Relaxed surfaces of TcTi2O6 (Imm2)

Miller indices refer to the conventional cell with roughly a = 11.5 Å, b = 3.8 Å, c = 9.6 Å. A slab's termination, or an adsorbate's site, needn't be the most stable one. Unless it was free, the lattice is the bulk crystal's, which may come from another functional.

A (100) slab (48 O, 8 Tc and 16 Ti atoms), relaxed in r2SCAN:
72
Lattice="7.6948 0 0 3.8437 9.524 0 0 0 24.3487" pbc="T T F"
O 1.922 2.693 7.219
O 5.77 2.693 7.219
O 3.846 4.368 7.151
O 7.693 4.368 7.151
O 3.847 0.529 7.431
O 7.695 0.529 7.431
O 5.769 6.655 7.395
O 9.616 6.655 7.395
Tc 1.922 4.71 7.45
Tc 5.769 4.71 7.45
Ti 3.846 2.304 7.6
Ti 7.693 2.304 7.6
Ti 5.768 7.188 9.105
Ti 9.616 7.188 9.105
O 3.845 7.571 9.242
O 7.692 7.571 9.242
O 5.768 9.144 9.234
O 9.616 9.144 9.234
Ti 3.845 9.495 9.223
Ti 7.692 9.495 9.223
O 5.77 5.096 9.287
O 9.618 5.096 9.287
O 3.847 2.119 9.355
O 7.694 2.119 9.355
O 3.848 0.439 11.158
O 7.696 0.439 11.158
Tc 1.923 4.757 11.249
Tc 5.77 4.757 11.249
O 5.768 6.76 11.158
O 9.615 6.76 11.158
O 1.924 2.749 11.29
O 5.771 2.749 11.29
O 3.847 4.381 11.272
O 7.694 4.381 11.272
Ti 3.844 2.372 11.363
Ti 7.692 2.372 11.363
Ti 5.766 7.134 12.986
Ti 9.614 7.134 12.986
O 3.845 7.511 13.059
O 7.693 7.511 13.059
O 5.769 9.143 13.076
O 9.616 9.143 13.076
Tc 3.845 9.519 13.1
Tc 7.692 9.519 13.1
O 3.846 1.998 13.191
O 7.693 1.998 13.191
O 5.77 5.201 13.19
O 9.618 5.201 13.19
O 5.769 6.881 14.993
O 9.616 6.881 14.993
O 3.849 0.334 15.062
O 7.696 0.334 15.062
O 1.923 2.809 15.107
O 5.77 2.809 15.107
O 3.847 4.382 15.115
O 7.694 4.382 15.115
Ti 1.923 4.733 15.126
Ti 5.77 4.733 15.126
Ti 3.846 2.426 15.243
Ti 7.694 2.426 15.243
Ti 5.767 7.066 16.749
Ti 9.615 7.066 16.749
O 5.769 5.291 16.917
O 9.617 5.291 16.917
Tc 3.844 9.472 16.898
Tc 7.691 9.472 16.898
O 3.847 1.893 16.953
O 7.694 1.893 16.953
O 3.844 7.455 17.13
O 7.691 7.455 17.13
O 5.767 9.13 17.197
O 9.615 9.13 17.198

A (011) slab (48 O, 8 Tc and 16 Ti atoms), relaxed in r2SCAN with the first 30 atoms held:
72
Lattice="7.7134 0 0 -0.8723 7.6639 0 0 0 27.7913" pbc="T T F"
Ti 1.943 2.177 11.659
Tc 6.774 4.697 11.675
Tc 3.901 7.262 11.675
O 3.066 0.629 11.823
O 0.278 3.118 11.823
O 5.096 5.709 11.822
O 0.682 0.764 12.423
O 5.528 3.314 12.425
O 2.668 5.867 12.425
Ti 6.764 1.767 12.558
Ti 3.855 4.319 12.573
Ti 0.991 6.921 12.558
O 5.486 0.429 13.308
O 2.654 2.974 13.302
O -0.195 5.499 13.308
O 6.997 2.06 14.484
O 4.107 4.601 14.495
O 1.256 7.186 14.484
Tc 5.734 0.674 15.242
Ti 2.903 3.253 15.226
Tc 0.021 5.773 15.242
O 4.027 1.705 15.39
O 1.239 4.194 15.39
O 6.057 6.785 15.388
O 1.642 1.84 15.99
O 6.488 4.39 15.992
O 3.628 6.943 15.992
Ti 2.823 0.333 16.125
Ti 0.011 2.843 16.125
Ti 4.816 5.395 16.14
O 2.106 2.36 7.429
O 6.979 4.986 7.426
O 4.165 7.498 7.426
O 7.009 2.012 8.057
O 4.106 4.6 8.1
O 1.207 7.192 8.057
Ti 1.032 1.156 8.24
Tc 5.825 3.624 8.189
Tc 2.942 6.198 8.189
O 4.542 2.22 8.802
O 1.692 4.764 8.802
Ti 5.786 0.645 8.854
Ti 2.868 3.214 8.903
Ti -0.013 5.821 8.854
O 6.563 7.352 8.858
O 6.523 4.378 9.747
O 3.612 6.977 9.747
O 1.638 1.835 9.779
O 6.012 0.976 10.918
O 3.121 3.497 10.895
O 0.29 6.083 10.918
O 6.484 1.537 16.915
O 3.653 4.092 16.898
O 0.794 6.616 16.915
O 3.173 0.685 18.019
O 0.321 3.23 18.019
O 5.17 5.792 18.011
Tc 6.776 1.847 18.929
Tc 1.069 6.941 18.929
O 0.302 0.339 19.049
O 5.091 2.896 19.044
Ti 3.927 4.399 18.953
O 2.302 5.385 19.044
Ti 5.784 6.48 19.549
Ti 3.774 1.379 19.581
Ti 0.943 3.906 19.581
O 5.561 0.471 19.73
O 2.697 3.021 19.724
O -0.161 5.579 19.73
O 4.743 5.313 20.394
O 2.782 0.202 20.478
O -0.114 2.787 20.477

A (301) slab (72 O, 12 Tc and 24 Ti atoms), relaxed in r2SCAN with the first 36 atoms held:
108
Lattice="7.6948 0 0 1.9181 15.4013 0 0 0 24.245" pbc="T T F"
O 3.846 3.302 10.911
O 7.693 3.302 10.911
O 1.921 8.428 10.912
O 5.769 8.428 10.912
O 3.842 13.568 10.908
O 7.689 13.568 10.908
Tc 3.848 1.436 11.652
Tc 7.695 1.436 11.652
Ti 1.923 6.534 11.675
Ti 5.77 6.534 11.675
Tc 3.844 11.71 11.667
Tc 7.692 11.71 11.667
O 1.924 1.055 11.783
O 5.772 1.055 11.783
O 3.846 6.187 11.815
O 7.693 6.187 11.815
O 1.921 11.345 11.837
O 5.768 11.345 11.837
O 1.922 4.725 12.404
O 5.77 4.725 12.404
O 3.845 9.826 12.404
O 7.692 9.826 12.404
O 1.919 14.969 12.427
O 5.767 14.969 12.427
Ti 3.846 4.383 12.542
Ti 7.693 4.383 12.542
Ti 1.919 9.47 12.525
Ti 5.767 9.47 12.525
Ti 3.841 14.629 12.586
Ti 7.689 14.629 12.586
O 1.922 7.639 13.245
O 5.77 7.639 13.245
O 3.848 2.519 13.293
O 7.696 2.519 13.293
O 3.844 12.81 13.337
O 7.692 12.81 13.337
O 3.848 1.752 7.389
O 7.695 1.752 7.389
O 3.843 12.116 7.43
O 7.69 12.116 7.43
O 1.919 6.93 7.457
O 5.767 6.93 7.457
O 3.843 15.039 8
O 7.69 15.039 8
O 3.848 4.74 8.123
O 7.695 4.74 8.123
O 1.921 9.882 8.058
O 5.768 9.882 8.058
Ti 3.848 0.078 8.188
Ti 7.696 0.078 8.188
Tc 1.924 5.171 8.216
Tc 5.772 5.171 8.216
Tc 3.844 10.332 8.184
Tc 7.691 10.332 8.184
Ti 3.848 2.846 8.843
Ti 7.696 2.846 8.843
O 1.924 3.218 8.782
O 5.771 3.218 8.782
O 3.846 8.42 8.833
O 7.693 8.42 8.833
Ti 3.843 13.239 8.849
Ti 7.69 13.239 8.849
O 1.919 13.627 8.826
O 5.766 13.627 8.826
Ti 1.919 8.053 8.91
Ti 5.766 8.053 8.91
O 3.848 1.012 9.715
O 7.696 1.012 9.715
O 3.846 11.346 9.741
O 7.693 11.346 9.741
O 1.923 6.208 9.775
O 5.771 6.208 9.775
O 3.847 4.79 14.448
O 7.694 4.79 14.448
O 1.92 9.922 14.44
O 5.768 9.922 14.44
O 3.843 15.078 14.446
O 7.691 15.078 14.446
Tc 3.848 2.907 15.321
Tc 7.696 2.907 15.321
Tc 1.923 8.054 15.319
Tc 5.77 8.054 15.319
O 3.846 7.745 15.419
O 7.694 7.745 15.419
O 1.92 12.82 15.429
O 5.768 12.82 15.429
Ti 3.845 13.138 15.352
Ti 7.693 13.138 15.352
O 1.925 2.588 15.458
O 5.772 2.588 15.458
Ti 1.925 0.553 15.996
Ti 5.772 0.553 15.996
Ti 3.847 5.701 16.022
Ti 7.694 5.701 16.022
Ti 1.92 10.838 15.991
Ti 5.768 10.838 15.991
O 3.844 11.355 16.129
O 7.692 11.355 16.129
O 3.849 1.067 16.158
O 7.696 1.067 16.158
O 1.923 6.217 16.161
O 5.77 6.217 16.161
O 3.844 14.36 16.8
O 7.691 14.36 16.8
O 3.848 4.16 16.888
O 7.696 4.16 16.888
O 1.922 9.285 16.877
O 5.769 9.285 16.877

A (201) slab (120 O, 20 Tc and 40 Ti atoms), relaxed in r2SCAN with the first 68 atoms held:
180
Lattice="7.6948 0 0 -0.0074 22.2547 0 0 0 27.8048" pbc="T T F"
Ti -0.003 14.073 11.694
Ti 3.844 14.073 11.694
O 1.92 13.752 11.888
O 5.768 13.752 11.888
O 1.919 17.439 11.888
O 5.767 17.439 11.888
Ti -0.006 17.107 12.063
Ti 3.841 17.107 12.063
O -0.002 5.691 12.275
O 3.846 5.691 12.275
O 1.919 20.533 12.331
O 5.766 20.533 12.331
Tc 1.922 9.037 12.487
Tc 5.77 9.037 12.487
O -0.001 8.682 12.677
O 3.846 8.682 12.677
O -0.003 12.404 12.703
O 3.844 12.404 12.703
Ti 1.92 12.088 12.894
Ti 5.768 12.088 12.894
O 1.925 0.617 13.101
O 5.772 0.617 13.101
O -0.003 15.414 13.067
O 3.844 15.414 13.067
Tc 0.001 3.977 13.321
Tc 3.848 3.977 13.321
O 1.924 3.644 13.547
O 5.772 3.644 13.547
O 1.923 7.316 13.55
O 5.77 7.316 13.55
Ti -0.002 7.006 13.762
Ti 3.845 7.006 13.762
O 1.923 10.367 13.933
O 5.77 10.367 13.933
O -0.006 17.811 13.919
O 3.842 17.811 13.919
Ti 1.919 21.124 14.157
Ti 5.766 21.124 14.157
O 0.001 2.235 14.35
O 3.848 2.235 14.35
O -0.005 20.804 14.351
O 3.842 20.804 14.351
Ti 1.923 1.903 14.526
Ti 5.771 1.903 14.526
O 1.92 12.742 14.738
O 5.767 12.742 14.738
O 0 5.33 14.793
O 3.848 5.33 14.793
Tc -0.003 16.089 14.949
Tc 3.844 16.089 14.949
O 1.921 15.733 15.139
O 5.768 15.733 15.139
O 1.919 19.455 15.165
O 5.766 19.455 15.165
Ti -0.005 19.139 15.356
Ti 3.842 19.139 15.356
O 1.926 0.211 15.53
O 5.773 0.211 15.53
O -0.001 7.669 15.563
O 3.847 7.669 15.563
Tc 1.922 11.029 15.784
Tc 5.77 11.029 15.784
O -0.001 10.696 16.01
O 3.846 10.696 16.01
O -0.003 14.367 16.013
O 3.845 14.367 16.013
Ti 1.919 14.057 16.225
Ti 5.767 14.057 16.225
O 3.837 13.694 7.448
O 7.684 13.694 7.448
O -0.003 16.754 7.695
O 3.844 16.754 7.695
Tc 1.921 17.126 7.885
Tc 5.768 17.126 7.885
O 1.921 8.622 8.228
O 5.768 8.622 8.228
O 1.92 11.679 8.466
O 5.768 11.679 8.466
Tc -0.003 12.057 8.493
Tc 3.844 12.057 8.493
O 1.919 15.344 8.527
O 5.767 15.344 8.527
Ti 3.841 14.969 8.731
Ti 7.689 14.969 8.731
O 3.845 3.7 9.06
O 7.692 3.7 9.06
O 1.919 18.428 9.063
O 5.766 18.428 9.063
O -0.002 6.657 9.164
O 3.845 6.657 9.164
Ti 1.922 7.083 9.294
Ti 5.77 7.083 9.294
O -0.003 10.267 9.36
O 3.844 10.267 9.36
Ti 1.921 9.9 9.501
Ti 5.768 9.9 9.501
O 0 13.355 9.858
O 3.847 13.355 9.858
O 1.91 20.926 9.915
O 5.758 20.926 9.915
O 1.922 1.62 10.053
O 5.77 1.62 10.053
Tc 3.845 2.046 10.098
Tc 7.693 2.046 10.098
O 1.922 5.394 10.216
O 5.769 5.394 10.216
Ti -0.002 4.998 10.301
Ti 3.845 4.998 10.301
O 1.922 8.273 10.649
O 5.769 8.273 10.649
O -0.005 15.716 10.604
O 3.842 15.716 10.604
Tc 1.919 19.255 10.818
Tc 5.766 19.255 10.818
O 0 0.311 11.081
O 3.847 0.311 11.081
O -0.005 18.833 11.082
O 3.842 18.833 11.082
Ti 1.91 22.192 11.236
Ti 5.758 22.192 11.236
O 1.92 10.741 11.427
O 5.767 10.741 11.427
O 0.001 3.314 11.467
O 3.848 3.314 11.467
O 1.924 2.657 16.342
O 5.771 2.657 16.342
O -0.003 17.457 16.438
O 3.844 17.457 16.438
Ti 0.001 5.974 16.714
Ti 3.848 5.974 16.714
O 1.924 5.632 16.856
O 5.771 5.632 16.856
O 1.923 9.316 16.851
O 5.77 9.316 16.851
Ti -0.001 8.841 17.023
Ti 3.847 8.841 17.023
O -0.004 19.888 17.174
O 3.843 19.888 17.174
O 1.922 12.488 17.322
O 5.769 12.488 17.322
Tc 1.926 0.981 17.504
Tc 5.774 0.981 17.504
O 0.003 0.658 17.67
O 3.85 0.658 17.67
Ti 1.924 3.821 17.727
Ti 5.771 3.821 17.727
O 0 4.309 17.797
O 3.848 4.309 17.797
O 0 7.329 17.996
O 3.848 7.329 17.996
O 1.921 14.887 17.998
O 5.768 14.887 17.998
Tc -0.003 18.216 18.343
Tc 3.844 18.216 18.343
O 1.92 17.884 18.556
O 5.768 17.884 18.556
Ti -0.005 21.061 18.573
Ti 3.842 21.061 18.573
O 1.919 21.55 18.645
O 5.766 21.55 18.645
O -0.002 9.955 18.825
O 3.846 9.955 18.825
O 1.925 2.405 18.857
O 5.773 2.405 18.857
O -0.002 12.816 19.226
O 3.845 12.816 19.226
Ti 1.922 13.211 19.157
Ti 5.769 13.211 19.157
Ti 1.921 16.042 19.369
Ti 5.768 16.042 19.369
O -0.003 16.511 19.479
O 3.844 16.511 19.479
O -0.003 19.664 19.694
O 3.844 19.664 19.694
Ti -0.002 11.123 19.989
Ti 3.845 11.123 19.989
O 1.922 11.499 20.331
O 5.769 11.499 20.331
O 1.921 14.556 20.429
O 5.769 14.556 20.429
